Relaxed structures: P-3m1 TiTe2(0001) on F-43m BeS(110)

11 cells of TiTe2(0001) on 8 of BeS(110), with [5-4-10] along [001]; the film is strained by +2.4% and −4.0% in the plane and +1.4% along its normal. The learned potential PET-MAD placed the film on the substrate, for up to three pairs of terminations. DFT then relaxed up to 6 Å on each side of the interface, with the rest of the substrate held and the rest of the film rigid, and the same atoms of each slab alone.

The interface (88 Be, 88 S, 44 Te and 22 Ti atoms), relaxed in r2SCAN+rVV10:
242
Lattice="0 9.7294 0 -13.7595 0 0 0 0 44.8" pbc="T T F"
S -12.042 3.59 7.001
S -8.602 3.59 7.001
S -5.162 3.59 7.001
S -1.722 3.59 7.001
S -12.042 8.455 7.001
S -8.602 8.455 7.001
S -5.162 8.455 7.001
S -1.722 8.455 7.001
Be -10.322 4.526 7.492
Be -6.882 4.526 7.492
Be -3.442 4.526 7.492
Be -0.002 4.526 7.492
Be -10.322 9.39 7.492
Be -6.882 9.39 7.492
Be -3.442 9.39 7.492
Be -0.002 9.39 7.492
S -13.758 1.22 8.809
S -10.318 1.22 8.809
S -6.878 1.22 8.809
S -3.438 1.22 8.809
Be -12.037 2.434 8.751
Be -8.597 2.434 8.751
Be -5.158 2.434 8.751
Be -1.718 2.434 8.751
S -13.758 6.085 8.809
S -10.318 6.085 8.809
S -6.878 6.085 8.809
S -3.438 6.085 8.809
Be -12.037 7.299 8.751
Be -8.597 7.299 8.751
Be -5.158 7.299 8.751
Be -1.718 7.299 8.751
S -12.039 3.641 10.507
S -8.599 3.641 10.507
S -5.159 3.641 10.507
S -1.719 3.641 10.507
Be -10.319 4.861 10.538
Be -6.879 4.861 10.538
Be -3.439 4.861 10.538
Be 0.001 4.861 10.538
S -12.039 8.506 10.507
S -8.599 8.506 10.507
S -5.159 8.506 10.507
S -1.719 8.506 10.507
Be -10.319 9.726 10.538
Be -6.879 9.726 10.538
Be -3.439 9.726 10.538
Be 0.001 9.726 10.538
S -10.32 1.216 12.231
S -6.88 1.216 12.231
S -3.44 1.216 12.231
S 0 1.216 12.231
Be -12.04 2.432 12.231
Be -8.6 2.432 12.231
Be -5.16 2.432 12.231
Be -1.72 2.432 12.231
S -10.32 6.081 12.231
S -6.88 6.081 12.231
S -3.44 6.081 12.231
S 0 6.081 12.231
Be -12.04 7.297 12.231
Be -8.6 7.297 12.231
Be -5.16 7.297 12.231
Be -1.72 7.297 12.231
Be -10.32 0 13.951
Be -6.88 0 13.951
Be -3.44 0 13.951
Be 0 0 13.951
S -12.04 3.649 13.951
S -8.6 3.649 13.951
S -5.16 3.649 13.951
S -1.72 3.649 13.951
Be -10.32 4.865 13.951
Be -6.88 4.865 13.951
Be -3.44 4.865 13.951
Be 0 4.865 13.951
S -12.04 8.513 13.951
S -8.6 8.513 13.951
S -5.16 8.513 13.951
S -1.72 8.513 13.951
S -10.32 1.216 15.671
S -6.88 1.216 15.671
S -3.44 1.216 15.671
S 0 1.216 15.671
Be -12.04 2.432 15.671
Be -8.6 2.432 15.671
Be -5.16 2.432 15.671
Be -1.72 2.432 15.671
S -10.32 6.081 15.671
S -6.88 6.081 15.671
S -3.44 6.081 15.671
S 0 6.081 15.671
Be -12.04 7.297 15.671
Be -8.6 7.297 15.671
Be -5.16 7.297 15.671
Be -1.72 7.297 15.671
Be -10.32 0 17.39
Be -6.88 0 17.39
Be -3.44 0 17.39
Be 0 0 17.39
S -12.04 3.649 17.39
S -8.6 3.649 17.39
S -5.16 3.649 17.39
S -1.72 3.649 17.39
Be -10.32 4.865 17.39
Be -6.88 4.865 17.39
Be -3.44 4.865 17.39
Be 0 4.865 17.39
S -12.04 8.513 17.39
S -8.6 8.513 17.39
S -5.16 8.513 17.39
S -1.72 8.513 17.39
S -10.32 1.216 19.11
S -6.88 1.216 19.11
S -3.44 1.216 19.11
S 0 1.216 19.11
Be -12.04 2.432 19.11
Be -8.6 2.432 19.11
Be -5.16 2.432 19.11
Be -1.72 2.432 19.11
S -10.32 6.081 19.11
S -6.88 6.081 19.11
S -3.44 6.081 19.11
S 0 6.081 19.11
Be -12.04 7.297 19.11
Be -8.6 7.297 19.11
Be -5.16 7.297 19.11
Be -1.72 7.297 19.11
S -12.038 3.638 20.832
S -8.599 3.639 20.836
S -5.159 3.64 20.834
S -1.718 3.638 20.83
Be -13.757 4.857 20.808
Be -10.318 4.859 20.813
Be -6.879 4.861 20.815
Be -3.439 4.858 20.81
S -12.039 8.503 20.833
S -8.601 8.504 20.834
S -5.163 8.507 20.826
S -1.72 8.506 20.825
Be -10.32 9.726 20.813
Be -6.883 9.728 20.813
Be -3.441 9.727 20.81
Be 0.001 9.725 20.811
S -10.321 1.221 22.547
S -6.879 1.231 22.543
S -3.438 1.227 22.54
S -0.001 1.218 22.544
S -13.757 6.081 22.535
S -10.317 6.081 22.547
S -6.88 6.085 22.547
S -3.441 6.085 22.535
Be -12.045 2.435 22.598
Be -8.605 2.441 22.607
Be -5.16 2.446 22.605
Be -1.722 2.44 22.595
Be -12.036 7.294 22.595
Be -8.596 7.301 22.602
Be -5.156 7.3 22.583
Be -1.716 7.293 22.576
Be -10.334 4.552 23.901
Be -6.893 4.568 23.916
Be -3.453 4.578 23.91
Be -0.013 4.562 23.895
Be -13.744 9.408 23.882
Be -10.311 9.419 23.894
Be -6.866 9.431 23.886
Be -3.419 9.419 23.873
S -12.06 3.595 24.339
S -5.17 3.612 24.345
S -1.737 3.607 24.33
S -12.027 8.449 24.337
S -1.705 8.446 24.311
S -8.582 8.474 24.337
S -5.14 8.471 24.311
S -8.613 3.6 24.354
Te -8.259 1.146 27.743
Te -3.258 5.579 27.728
Te -13.265 6.457 27.736
Te -12.012 0.286 27.771
Te -4.495 2.016 27.752
Te -0.729 2.916 27.781
Te -10.742 3.822 27.784
Te -7.005 4.707 27.754
Te -9.521 7.339 27.773
Te -5.772 8.235 27.81
Te -2.011 9.136 27.807
Ti -0.34 0.833 29.517
Ti -10.343 1.719 29.486
Ti -6.593 2.593 29.458
Ti -2.842 3.474 29.462
Ti -12.849 4.369 29.49
Ti -9.097 5.254 29.504
Ti -5.347 6.131 29.488
Ti -1.599 7.015 29.472
Ti -11.613 7.902 29.479
Ti -7.868 8.784 29.5
Ti -4.108 9.668 29.52
Te -6.203 0.513 31.204
Te -2.439 1.4 31.211
Te -12.431 2.281 31.209
Te -8.676 3.153 31.193
Te -4.935 4.032 31.179
Te -1.192 4.925 31.185
Te -11.195 5.816 31.203
Te -7.435 6.694 31.209
Te -3.682 7.567 31.203
Te -13.697 8.453 31.198
Te -9.954 9.35 31.199
Te -12.063 0.119 34.483
Te -8.311 1.003 34.483
Te -4.558 1.888 34.483
Te -0.806 2.772 34.483
Te -10.812 3.657 34.483
Te -7.06 4.541 34.483
Te -3.307 5.426 34.483
Te -13.314 6.31 34.483
Te -9.562 7.195 34.483
Te -5.809 8.079 34.483
Te -2.056 8.964 34.483
Ti -0.398 0.67 36.202
Ti -10.405 1.555 36.202
Ti -6.652 2.439 36.202
Ti -2.899 3.324 36.202
Ti -12.906 4.208 36.202
Ti -9.154 5.093 36.202
Ti -5.401 5.977 36.202
Ti -1.648 6.862 36.202
Ti -11.655 7.746 36.202
Ti -7.903 8.631 36.202
Ti -4.15 9.515 36.202
Te -6.243 0.352 37.93
Te -2.49 1.236 37.93
Te -12.497 2.121 37.93
Te -8.744 3.005 37.93
Te -4.992 3.89 37.93
Te -1.239 4.774 37.93
Te -11.246 5.659 37.93
Te -7.494 6.543 37.93
Te -3.741 7.428 37.93
Te -13.748 8.312 37.93
Te -9.995 9.197 37.93

The strained slab of P-3m1 TiTe2(0001) alone (44 Te and 22 Ti atoms), relaxed in r2SCAN+rVV10:
66
Lattice="0 9.7294 0 -13.7595 0 0 0 0 24" pbc="T T F"
Te -12.007 0.287 6.931
Te -8.254 1.172 6.931
Te -4.502 2.056 6.93
Te -0.75 2.941 6.93
Te -10.755 3.826 6.931
Te -7.003 4.71 6.93
Te -3.251 5.594 6.929
Te -13.258 6.479 6.93
Te -9.505 7.364 6.931
Te -5.752 8.248 6.93
Te -2.001 9.132 6.929
Ti -0.341 0.848 8.657
Ti -10.348 1.731 8.657
Ti -6.594 2.616 8.658
Ti -2.843 3.501 8.657
Ti -12.849 4.386 8.657
Ti -9.094 5.269 8.659
Ti -5.343 6.154 8.658
Ti -1.591 7.039 8.657
Ti -11.596 7.923 8.658
Ti -7.844 8.807 8.658
Ti -4.092 9.692 8.658
Te -6.184 0.521 10.365
Te -2.433 1.405 10.365
Te -12.44 2.29 10.364
Te -8.686 3.174 10.365
Te -4.934 4.059 10.366
Te -1.183 4.943 10.364
Te -11.189 5.827 10.364
Te -7.435 6.712 10.366
Te -3.684 7.596 10.365
Te -13.691 8.481 10.364
Te -9.937 9.366 10.365
Te -12.039 0.157 13.598
Te -8.286 1.041 13.598
Te -4.534 1.926 13.598
Te -0.781 2.81 13.598
Te -10.788 3.695 13.598
Te -7.035 4.579 13.598
Te -3.283 5.463 13.598
Te -13.29 6.348 13.598
Te -9.537 7.232 13.598
Te -5.784 8.117 13.598
Te -2.032 9.002 13.598
Ti -0.373 0.708 15.316
Ti -10.38 1.592 15.316
Ti -6.627 2.477 15.316
Ti -2.875 3.361 15.316
Ti -12.882 4.246 15.316
Ti -9.129 5.13 15.316
Ti -5.377 6.015 15.316
Ti -1.624 6.899 15.316
Ti -11.631 7.784 15.316
Ti -7.878 8.668 15.316
Ti -4.126 9.553 15.316
Te -6.218 0.39 17.044
Te -2.466 1.274 17.044
Te -12.472 2.159 17.044
Te -8.72 3.043 17.044
Te -4.967 3.928 17.044
Te -1.215 4.812 17.044
Te -11.221 5.697 17.044
Te -7.469 6.581 17.044
Te -3.716 7.466 17.044
Te -13.723 8.35 17.044
Te -9.971 9.235 17.044
